Relaxed structures from a DFT study of Ge on Re's site at the I2 stacking fault on (0001) in Re (P63/mmc)

They can include metastable forms and reference structures, such as a clean host or a free molecule. Learned potentials proposed many of the starting structures, and made any amorphous part.

A guest at one site (GeRe143), relaxed in r2SCAN:
144
Lattice="8.2762 -4.7783 0 0 9.5565 0 -1.3794 -0.7964 26.7764" pbc="T T T"
Re 6.897 -3.981 2.208
Re 2.758 -1.594 2.21
Re 4.136 0.797 2.208
Re 6.896 0.796 2.211
Re -0.001 3.186 2.21
Re 2.758 3.184 2.208
Re 4.137 5.574 2.211
Re 0 7.964 2.208
Re 5.517 -1.594 2.257
Re 1.378 0.796 2.27
Re 5.517 3.186 2.259
Re 1.378 5.574 2.257
Re 4.131 -2.389 4.454
Re 6.903 -2.39 4.451
Re -0.005 -0.003 4.452
Re 2.769 -0.001 4.452
Re 5.518 0.011 4.45
Re 1.383 2.399 4.452
Re 4.138 2.389 4.454
Re 6.91 2.389 4.451
Re -0.003 4.772 4.454
Re 2.768 4.774 4.45
Re 5.524 4.789 4.451
Re 1.382 7.174 4.451
Re 1.378 0.796 6.631
Re 5.513 3.183 6.649
Re 6.897 -3.985 6.727
Re 2.763 -1.591 6.725
Re 5.522 -1.596 6.65
Re 4.137 0.792 6.725
Re 6.895 0.797 6.693
Re 0.003 3.188 6.725
Re 2.754 3.187 6.725
Re 1.379 5.58 6.65
Re 4.138 5.573 6.693
Re -0.003 7.966 6.727
Re 4.156 -2.391 8.906
Re 6.896 -2.387 8.916
Re 0.01 0.006 8.878
Re 2.754 0.006 8.874
Re 5.531 -0.01 8.906
Re 1.382 2.382 8.874
Re 4.144 2.393 8.911
Re 6.884 2.387 8.906
Re 0.008 4.794 8.906
Re 2.757 4.795 8.906
Re 5.51 4.768 8.906
Re 1.381 7.166 8.916
Re 6.845 -3.983 11.138
Re 2.78 -1.635 11.139
Re 4.186 0.797 11.136
Re -0.026 3.226 11.139
Re 2.783 3.227 11.136
Re -0.027 7.92 11.138
Re 5.52 -1.596 11.183
Ge 1.382 0.798 11.18
Re 6.897 0.794 11.152
Re 5.51 3.181 11.184
Re 1.378 5.579 11.183
Re 4.136 5.576 11.152
Re 5.498 -3.181 13.385
Re 1.378 -0.835 13.435
Re 4.121 -0.785 13.368
Re 6.884 -0.785 13.385
Re -0.034 1.61 13.435
Re 2.794 1.613 13.443
Re 5.537 1.596 13.384
Re 1.381 3.962 13.368
Re 4.151 3.997 13.384
Re 6.912 3.991 13.369
Re -0.006 6.352 13.385
Re 2.762 6.354 13.385
Re 4.135 -2.389 15.61
Re 6.897 -2.395 15.611
Re -0.002 -0.001 15.617
Re 2.753 -0.002 15.627
Re 5.51 -0.005 15.62
Re 1.374 2.385 15.627
Re 4.13 2.384 15.605
Re 6.892 2.39 15.621
Re -0.001 4.775 15.61
Re 2.751 4.774 15.62
Re 5.516 4.774 15.621
Re 1.375 7.171 15.611
Re 2.76 1.593 17.849
Re 5.515 -3.186 17.854
Re 1.378 -0.797 17.851
Re 4.143 -0.8 17.86
Re 6.9 -0.794 17.852
Re -0.002 1.592 17.851
Re 5.516 1.593 17.854
Re 1.378 3.988 17.86
Re 4.137 3.981 17.854
Re 6.894 3.98 17.857
Re -0.001 6.369 17.854
Re 2.762 6.372 17.852
Re 4.134 -2.391 20.087
Re 6.893 -2.389 20.07
Re -0.003 -0.002 20.089
Re 2.756 -0.001 20.064
Re 5.514 -0.002 20.068
Re 1.377 2.387 20.064
Re 4.139 2.389 20.092
Re 6.895 2.387 20.067
Re -0.004 4.775 20.087
Re 2.756 4.776 20.068
Re 5.515 4.778 20.067
Re 1.377 7.164 20.07
Re 5.521 -3.185 22.311
Re 1.385 -0.796 22.315
Re 4.141 -0.792 22.311
Re 6.896 -0.798 22.313
Re 0.003 1.598 22.315
Re 2.758 1.592 22.315
Re 5.523 1.593 22.312
Re 1.385 3.982 22.311
Re 4.141 3.987 22.312
Re 6.896 3.981 22.313
Re 0.002 6.374 22.311
Re 2.757 6.37 22.313
Re 4.136 -2.391 24.516
Re 6.895 -2.39 24.549
Re -0.002 -0.001 24.513
Re 5.514 -0.001 24.548
Re 4.137 2.388 24.514
Re -0.002 4.777 24.516
Re 2.756 4.776 24.548
Re 1.377 7.166 24.549
Re 2.756 -0.001 24.553
Re 1.377 2.387 24.553
Re 6.895 2.387 24.552
Re 5.515 4.778 24.552
Re 2.766 -3.18 26.77
Re 5.516 -3.181 26.773
Re -1.371 -0.791 26.766
Re 1.378 -0.791 26.768
Re 4.143 -0.799 26.773
Re 0.004 1.589 26.768
Re 2.767 1.598 26.77
Re 5.516 1.597 26.772
Re -1.371 3.986 26.77
Re 1.379 3.987 26.773
Re 4.142 3.979 26.772
Re 0.004 6.367 26.773

A guest at one site (GeRe143), relaxed in r2SCAN:
144
Lattice="8.2762 -4.7783 0 0 9.5565 0 -1.3794 -0.7964 26.7764" pbc="T T T"
Re 4.141 -2.389 0.026
Re 0.002 0.001 0.04
Re 4.138 2.389 0.027
Re 0.001 4.78 0.026
Re 6.886 -3.979 2.226
Re 2.753 -1.592 2.224
Re 5.522 -1.591 2.227
Re 1.387 0.801 2.224
Re 4.136 0.788 2.227
Re 6.889 0.799 2.226
Re -0.002 3.181 2.224
Re 2.75 3.188 2.227
Re 5.519 3.186 2.225
Re 1.383 5.578 2.227
Re 4.137 5.566 2.226
Re -0.002 7.953 2.226
Re 4.13 -2.382 4.431
Re 0.001 0.001 4.356
Re 4.149 2.395 4.432
Re 0.002 4.768 4.431
Re 6.895 -2.391 4.49
Re 2.759 0.006 4.49
Re 5.519 0.002 4.467
Re 1.384 2.387 4.49
Re 6.904 2.39 4.49
Re 2.761 4.779 4.467
Re 5.521 4.784 4.49
Re 1.377 7.167 4.49
Re 6.906 -3.986 6.654
Re 2.772 -1.599 6.696
Re 5.516 -1.592 6.69
Re 1.372 0.792 6.655
Re 4.14 0.797 6.69
Re 6.898 0.795 6.69
Re 0.001 3.201 6.696
Re 2.761 3.187 6.69
Re 5.505 3.178 6.695
Re 1.379 5.573 6.69
Re 4.137 5.576 6.69
Re 0.001 7.973 6.654
Re 4.125 -2.377 8.921
Re 6.874 -2.38 8.896
Ge 0.002 0.001 8.942
Re 2.78 0.021 8.897
Re 5.522 0.002 8.908
Re 1.408 2.397 8.897
Re 4.159 2.401 8.919
Re 6.908 2.366 8.895
Re 0.004 4.761 8.921
Re 2.762 4.781 8.908
Re 5.503 4.799 8.895
Re 1.376 7.143 8.896
Re 6.871 -3.965 11.196
Re 2.752 -1.587 11.155
Re 5.515 -1.587 11.154
Re 1.409 0.814 11.198
Re 4.148 0.795 11.153
Re 6.893 0.791 11.152
Re 0.002 3.177 11.155
Re 2.762 3.194 11.153
Re 5.523 3.189 11.156
Re 1.383 5.57 11.154
Re 4.131 5.574 11.152
Re 0.001 7.933 11.196
Re 5.519 -3.187 13.368
Re 1.391 -0.802 13.395
Re 4.14 -0.801 13.369
Re 6.903 -0.794 13.358
Re 0.001 1.606 13.395
Re 2.759 1.593 13.358
Re 5.514 1.595 13.37
Re 1.376 3.986 13.369
Re 4.138 3.977 13.37
Re 6.887 3.976 13.378
Re -0.001 6.374 13.368
Re 2.764 6.375 13.358
Re 4.135 -2.392 15.638
Re 6.894 -2.388 15.627
Re -0.002 -0.001 15.632
Re 2.757 0.003 15.626
Re 5.517 -0.001 15.632
Re 1.381 2.386 15.626
Re 4.135 2.387 15.638
Re 6.897 2.391 15.626
Re -0.004 4.777 15.638
Re 2.758 4.779 15.632
Re 5.519 4.778 15.626
Re 1.379 7.164 15.627
Re 5.52 -3.187 17.833
Re 1.381 -0.796 17.831
Re 4.141 -0.796 17.834
Re 0.001 1.594 17.831
Re 5.516 1.593 17.832
Re 1.381 3.984 17.834
Re 4.137 3.981 17.832
Re 0 6.374 17.833
Re 6.898 -0.795 17.856
Re 2.757 1.592 17.86
Re 6.897 3.982 17.859
Re 2.76 6.372 17.856
Re 4.138 -2.389 20.082
Re 6.894 -2.395 20.083
Re 0.001 0.001 20.077
Re 2.755 -0.006 20.083
Re 5.511 0.001 20.083
Re 1.372 2.389 20.083
Re 4.14 2.39 20.081
Re 6.894 2.384 20.084
Re 0 4.778 20.082
Re 2.756 4.772 20.083
Re 5.512 4.778 20.084
Re 1.373 7.168 20.083
Re 5.518 -3.186 22.319
Re 1.379 -0.795 22.322
Re 4.139 -0.796 22.316
Re 6.898 -0.797 22.283
Re 0.001 1.592 22.322
Re 2.759 1.593 22.283
Re 5.518 1.593 22.32
Re 1.38 3.983 22.316
Re 4.139 3.982 22.32
Re 6.897 3.982 22.276
Re 0 6.372 22.319
Re 2.758 6.372 22.283
Re 4.129 -2.395 24.543
Re 6.893 -2.385 24.544
Re -0.008 -0.005 24.544
Re 2.756 0.003 24.542
Re 5.517 -0.005 24.542
Re 1.38 2.385 24.542
Re 4.128 2.383 24.546
Re 6.893 2.392 24.541
Re -0.009 4.773 24.543
Re 2.754 4.781 24.542
Re 5.518 4.773 24.541
Re 1.381 7.162 24.544
Re 5.52 -3.184 26.751
Re 1.382 -0.797 26.751
Re 4.14 -0.796 26.762
Re 0.001 1.595 26.751
Re 5.517 1.594 26.751
Re 1.381 3.983 26.762
Re 4.139 3.981 26.751
Re 0.003 6.372 26.751

A guest at one site (GeRe143), relaxed in r2SCAN:
144
Lattice="8.2762 -4.7783 0 0 9.5565 0 -1.3794 -0.7964 26.7764" pbc="T T T"
Re 5.523 -1.599 2.215
Re 1.376 0.794 2.151
Re 6.894 0.795 2.242
Re 5.506 3.179 2.214
Re 1.377 5.583 2.215
Re 4.135 5.573 2.242
Re 6.895 -3.989 2.263
Re 2.76 -1.59 2.262
Re 4.134 0.789 2.262
Re 0.003 3.185 2.262
Re 2.751 3.186 2.262
Re -0.007 7.966 2.263
Re 0.002 0.001 4.42
Re 2.756 0.003 4.421
Re 1.381 2.385 4.421
Re 4.143 -2.392 4.452
Re 6.888 -2.384 4.464
Re 5.524 -0.002 4.455
Re 4.149 2.396 4.463
Re 6.893 2.386 4.454
Re 0 4.784 4.452
Re 2.76 4.785 4.455
Re 5.513 4.776 4.454
Re 1.38 7.157 4.464
Re 6.873 -4.005 6.687
Re 2.787 -1.602 6.687
Re 5.538 -1.607 6.701
Ge 1.379 0.796 6.672
Re 4.158 0.773 6.687
Re 6.895 0.795 6.69
Re 0.006 3.215 6.687
Re 2.748 3.214 6.687
Re 5.493 3.171 6.702
Re 1.378 5.6 6.701
Re 4.136 5.574 6.69
Re -0.031 7.955 6.687
Re 4.14 -2.389 8.906
Re 6.895 -2.385 8.904
Re 0.005 0.003 8.933
Re 2.758 0.004 8.935
Re 5.522 0.002 8.907
Re 1.382 2.386 8.935
Re 4.146 2.394 8.905
Re 6.899 2.388 8.906
Re 0.001 4.78 8.906
Re 2.763 4.781 8.907
Re 5.518 4.781 8.906
Re 1.382 7.164 8.904
Re 6.902 -3.99 11.13
Re 2.761 -1.583 11.131
Re 4.131 0.79 11.131
Re 0.009 3.183 11.131
Re 2.749 3.183 11.131
Re -0.004 7.972 11.13
Re 5.532 -1.601 11.158
Re 1.38 0.797 11.221
Re 6.897 0.797 11.152
Re 5.502 3.177 11.158
Re 1.38 5.592 11.158
Re 4.138 5.575 11.152
Re 5.517 -3.187 13.381
Re 1.378 -0.803 13.38
Re 4.14 -0.797 13.374
Re 6.899 -0.795 13.379
Re -0.006 1.595 13.38
Re 2.766 1.597 13.382
Re 5.518 1.591 13.381
Re 1.379 3.984 13.374
Re 4.137 3.983 13.381
Re 6.895 3.981 13.373
Re -0.002 6.371 13.381
Re 2.761 6.372 13.379
Re 4.136 -2.39 15.63
Re 6.892 -2.388 15.626
Re -0.001 -0.001 15.627
Re 2.756 0 15.616
Re 5.514 -0.003 15.621
Re 1.378 2.387 15.616
Re 4.14 2.39 15.636
Re 6.895 2.389 15.62
Re -0.002 4.777 15.63
Re 2.755 4.777 15.621
Re 5.516 4.776 15.62
Re 1.378 7.162 15.626
Re 5.521 -3.186 17.843
Re 1.382 -0.796 17.844
Re 4.14 -0.793 17.845
Re 6.899 -0.796 17.846
Re 0.002 1.595 17.844
Re 2.759 1.593 17.846
Re 5.521 1.592 17.844
Re 1.383 3.982 17.845
Re 4.14 3.985 17.844
Re 6.897 3.982 17.848
Re 0.001 6.374 17.843
Re 2.76 6.373 17.846
Re 4.139 -2.391 20.067
Re 6.897 -2.391 20.089
Re 0 0 20.061
Re 2.757 -0.001 20.09
Re 5.516 -0.002 20.085
Re 1.378 2.389 20.09
Re 4.137 2.388 20.066
Re 6.895 2.388 20.09
Re -0.001 4.78 20.067
Re 2.756 4.778 20.085
Re 5.516 4.777 20.09
Re 1.378 7.168 20.089
Re 5.517 -3.182 22.311
Re 1.379 -0.792 22.306
Re 4.142 -0.798 22.309
Re 6.903 -0.793 22.307
Re 0.004 1.59 22.306
Re 2.765 1.596 22.306
Re 5.517 1.595 22.309
Re 1.38 3.986 22.309
Re 4.14 3.98 22.309
Re 6.903 3.985 22.303
Re 0.003 6.369 22.311
Re 2.765 6.375 22.307
Re 6.893 -2.391 24.533
Re 2.757 0 24.532
Re 5.515 -0.003 24.538
Re 1.378 2.387 24.532
Re 6.894 2.387 24.531
Re 2.755 4.777 24.538
Re 5.514 4.777 24.531
Re 1.376 7.165 24.533
Re 4.135 -2.391 24.57
Re -0.003 -0.002 24.582
Re 4.136 2.388 24.57
Re -0.003 4.776 24.57
Re 5.521 -3.186 26.765
Re 1.388 -0.798 26.768
Re 4.14 -0.789 26.768
Re 6.894 -0.8 26.771
Re 0.003 1.601 26.768
Re 2.759 1.593 26.769
Re 5.525 1.592 26.767
Re 1.387 3.98 26.768
Re 4.141 3.989 26.767
Re 6.893 3.98 26.77
Re 0.002 6.374 26.765
Re 2.754 6.37 26.771

A guest at one site (GeRe143), relaxed in r2SCAN:
144
Lattice="8.2762 -4.7783 0 0 9.5565 0 -1.3794 -0.7964 26.7764" pbc="T T T"
Re 6.893 -2.384 0.003
Re 4.147 2.394 0
Re 1.382 7.161 0.003
Re 6.874 -4.009 2.229
Re 2.787 -1.598 2.229
Re 5.538 -1.607 2.226
Ge 1.379 0.796 2.215
Re 4.155 0.77 2.229
Re 6.896 0.793 2.229
Re 0.01 3.213 2.229
Re 2.744 3.213 2.229
Re 5.491 3.17 2.226
Re 1.377 5.6 2.226
Re 4.135 5.575 2.229
Re -0.035 7.958 2.229
Re 6.892 -2.384 4.448
Re 4.149 2.396 4.45
Re 1.381 7.16 4.448
Re 4.143 -2.389 4.454
Re 0.007 0.004 4.482
Re 2.753 0.006 4.484
Re 5.522 -0.001 4.453
Re 1.382 2.381 4.484
Re 6.896 2.388 4.453
Re 0.002 4.782 4.454
Re 2.76 4.783 4.453
Re 5.516 4.778 4.453
Re 6.896 -3.991 6.656
Re 2.763 -1.59 6.656
Re 5.527 -1.6 6.698
Re 4.135 0.787 6.658
Re 6.896 0.796 6.679
Re 0.005 3.188 6.656
Re 2.75 3.188 6.658
Re 5.504 3.178 6.698
Re 1.378 5.587 6.698
Re 4.137 5.574 6.679
Re -0.009 7.968 6.656
Re 1.378 0.795 6.773
Re 4.135 -2.39 8.908
Re 6.901 -2.389 8.908
Re -0.004 -0.002 8.91
Re 2.767 -0.002 8.911
Re 5.518 0.006 8.908
Re 1.381 2.397 8.911
Re 4.139 2.39 8.909
Re 6.904 2.388 8.908
Re -0.002 4.776 8.908
Re 2.764 4.776 8.908
Re 5.52 4.785 8.908
Re 1.382 7.17 8.908
Re 5.516 -1.592 11.136
Re 1.379 0.796 11.126
Re 5.518 3.186 11.137
Re 1.38 5.573 11.136
Re 6.894 -3.983 11.165
Re 2.759 -1.594 11.167
Re 4.14 0.798 11.165
Re 6.896 0.795 11.156
Re -0.001 3.186 11.167
Re 2.761 3.186 11.165
Re 4.137 5.575 11.156
Re -0.002 7.962 11.165
Re 5.516 -3.183 13.373
Re 1.379 -0.794 13.377
Re 4.141 -0.796 13.378
Re 6.895 -0.799 13.377
Re 0.002 1.591 13.377
Re 2.759 1.593 13.378
Re 5.52 1.595 13.375
Re 1.381 3.984 13.378
Re 4.141 3.983 13.375
Re 6.894 3.98 13.38
Re 0.002 6.369 13.373
Re 2.756 6.371 13.377
Re 4.137 -2.391 15.624
Re 6.897 -2.391 15.632
Re -0.002 -0.001 15.619
Re 2.758 -0.002 15.634
Re 5.516 0 15.63
Re 1.377 2.39 15.634
Re 4.135 2.387 15.622
Re 6.896 2.387 15.633
Re -0.002 4.779 15.624
Re 2.758 4.777 15.63
Re 5.515 4.778 15.633
Re 1.378 7.169 15.632
Re 5.518 -3.183 17.847
Re 1.38 -0.792 17.842
Re 4.142 -0.797 17.845
Re 6.901 -0.794 17.842
Re 0.004 1.591 17.842
Re 2.762 1.595 17.844
Re 5.518 1.594 17.844
Re 1.38 3.985 17.845
Re 4.139 3.981 17.844
Re 6.899 3.983 17.839
Re 0.003 6.37 17.847
Re 2.762 6.373 17.842
Re 4.135 -2.39 20.1
Re 6.895 -2.39 20.076
Re -0.001 -0.001 20.114
Re 2.759 0 20.076
Re 5.517 -0.001 20.082
Re 1.38 2.389 20.076
Re 4.136 2.388 20.1
Re 6.896 2.389 20.076
Re -0.002 4.777 20.1
Re 2.757 4.778 20.082
Re 5.516 4.777 20.076
Re 1.377 7.166 20.076
Re 5.52 -3.184 22.302
Re 1.386 -0.797 22.306
Re 4.139 -0.791 22.306
Re 6.895 -0.799 22.31
Re 0.003 1.599 22.306
Re 2.76 1.594 22.307
Re 5.525 1.593 22.306
Re 1.385 3.98 22.306
Re 4.142 3.988 22.306
Re 6.894 3.981 22.31
Re 0.002 6.373 22.302
Re 2.756 6.371 22.31
Re 4.144 -2.396 24.538
Re -0.002 -0.001 24.476
Re 4.126 2.382 24.539
Re -0.003 4.787 24.538
Re 6.899 -2.39 24.573
Re 2.754 -0.008 24.573
Re 5.515 -0.002 24.552
Re 1.37 2.389 24.573
Re 6.889 2.392 24.574
Re 2.755 4.777 24.552
Re 5.516 4.77 24.574
Re 1.379 7.17 24.573
Re 1.379 -0.793 26.738
Re 0.003 1.591 26.738
Re 6.898 3.983 26.738
Re 2.763 -3.188 26.767
Re 4.145 -0.797 26.77
Re 5.516 1.589 26.77
Re -1.379 3.987 26.767
Re 1.382 3.988 26.77
Re 4.134 3.983 26.77

A guest at one site (GeRe143), relaxed in r2SCAN:
144
Lattice="8.2762 -4.7783 0 0 9.5565 0 -1.3794 -0.7964 26.7764" pbc="T T T"
Re 4.12 -2.374 -0.002
Ge 0.001 0 0.008
Re 4.165 2.405 -0.001
Re 0.004 4.755 -0.002
Re 2.762 -1.597 2.216
Re 5.514 -1.59 2.229
Re 4.143 0.795 2.226
Re 6.895 0.791 2.226
Re -0.002 3.191 2.216
Re 2.76 3.19 2.226
Re 5.51 3.181 2.22
Re 1.38 5.571 2.229
Re 4.133 5.575 2.226
Re 6.897 -3.984 2.262
Re 1.38 0.797 2.262
Re -0.002 7.965 2.262
Re 6.896 -2.391 4.427
Re 2.76 0.008 4.426
Re 5.52 0.001 4.447
Re 1.387 2.386 4.426
Re 6.905 2.389 4.427
Re 2.761 4.78 4.447
Re 5.521 4.785 4.427
Re 1.377 7.168 4.427
Re 4.132 -2.383 4.455
Re 0 0 4.514
Re 4.149 2.396 4.454
Re 0.002 4.769 4.455
Re 6.893 -3.98 6.691
Re 2.759 -1.593 6.696
Re 5.521 -1.592 6.689
Re 1.382 0.798 6.688
Re 4.137 0.792 6.692
Re 6.894 0.799 6.691
Re -0.001 3.186 6.696
Re 2.754 3.186 6.692
Re 5.516 3.184 6.692
Re 1.381 5.577 6.689
Re 4.139 5.571 6.691
Re 0 7.96 6.691
Re 4.14 -2.388 8.895
Re 6.899 -2.386 8.909
Re 0.001 0.001 8.884
Re 2.761 0.001 8.909
Re 5.519 0.001 8.905
Re 1.381 2.39 8.909
Re 4.139 2.39 8.894
Re 6.897 2.391 8.909
Re 0.002 4.78 8.895
Re 2.76 4.78 8.905
Re 5.519 4.777 8.909
Re 1.383 7.168 8.909
Re 6.897 -3.982 11.16
Re 2.759 -1.592 11.155
Re 5.516 -1.595 11.16
Re 1.379 0.796 11.163
Re 4.138 0.795 11.158
Re 6.896 0.797 11.159
Re 0.001 3.186 11.155
Re 2.758 3.187 11.158
Re 5.513 3.183 11.156
Re 1.377 5.575 11.16
Re 4.138 5.573 11.159
Re 0 7.964 11.16
Re 5.519 -3.189 13.385
Re 1.38 -0.796 13.386
Re 4.138 -0.797 13.381
Re 6.896 -0.798 13.366
Re 0 1.593 13.386
Re 2.759 1.593 13.367
Re 5.517 1.592 13.384
Re 1.378 3.982 13.381
Re 4.138 3.982 13.384
Re 6.893 3.98 13.359
Re -0.002 6.374 13.385
Re 2.757 6.371 13.366
Re 4.133 -2.393 15.627
Re 6.893 -2.387 15.628
Re -0.005 -0.003 15.625
Re 2.756 0.001 15.627
Re 5.517 -0.003 15.627
Re 1.379 2.386 15.627
Re 4.13 2.385 15.628
Re 6.893 2.391 15.625
Re -0.006 4.776 15.627
Re 2.756 4.779 15.627
Re 5.518 4.774 15.625
Re 1.379 7.163 15.628
Re 5.519 -3.184 17.834
Re 1.38 -0.796 17.833
Re 4.139 -0.797 17.843
Re 0.001 1.594 17.833
Re 5.517 1.593 17.834
Re 1.38 3.983 17.843
Re 4.138 3.981 17.834
Re 0.002 6.372 17.834
Re 6.897 -0.796 17.87
Re 2.759 1.593 17.87
Re 6.897 3.982 17.887
Re 2.759 6.371 17.87
Re 4.142 -2.388 20.081
Re 6.894 -2.394 20.079
Re 0.006 0.003 20.082
Re 2.755 -0.008 20.079
Re 5.511 0.004 20.079
Re 1.37 2.39 20.079
Re 4.138 2.389 20.081
Re 6.894 2.381 20.08
Re 0.003 4.781 20.081
Re 2.758 4.771 20.079
Re 5.509 4.78 20.08
Re 1.374 7.167 20.079
Re 6.897 3.982 22.223
Re 5.516 -3.188 22.343
Re 1.38 -0.787 22.344
Re 4.14 -0.796 22.322
Re 6.898 -0.808 22.294
Re 0.008 1.589 22.344
Re 2.772 1.6 22.294
Re 5.526 1.591 22.343
Re 1.381 3.983 22.322
Re 4.141 3.99 22.343
Re -0.003 6.371 22.343
Re 2.749 6.378 22.294
Re 4.133 -2.389 24.54
Re -0.007 -0.004 24.516
Re 2.76 0 24.544
Re 5.516 -0.005 24.544
Re 1.38 2.391 24.544
Re 4.125 2.382 24.546
Re 6.894 2.396 24.515
Re -0.002 4.774 24.54
Re 2.753 4.779 24.544
Re 5.522 4.772 24.515
Re 6.894 -2.381 24.551
Re 1.385 7.161 24.551
Re 5.49 -3.18 26.765
Re 1.402 -0.768 26.766
Re 4.143 -0.797 26.767
Re 0.036 1.598 26.766
Re 5.533 1.566 26.765
Re 1.381 3.986 26.767
Re 4.123 4.009 26.765
Re -0.009 6.344 26.765
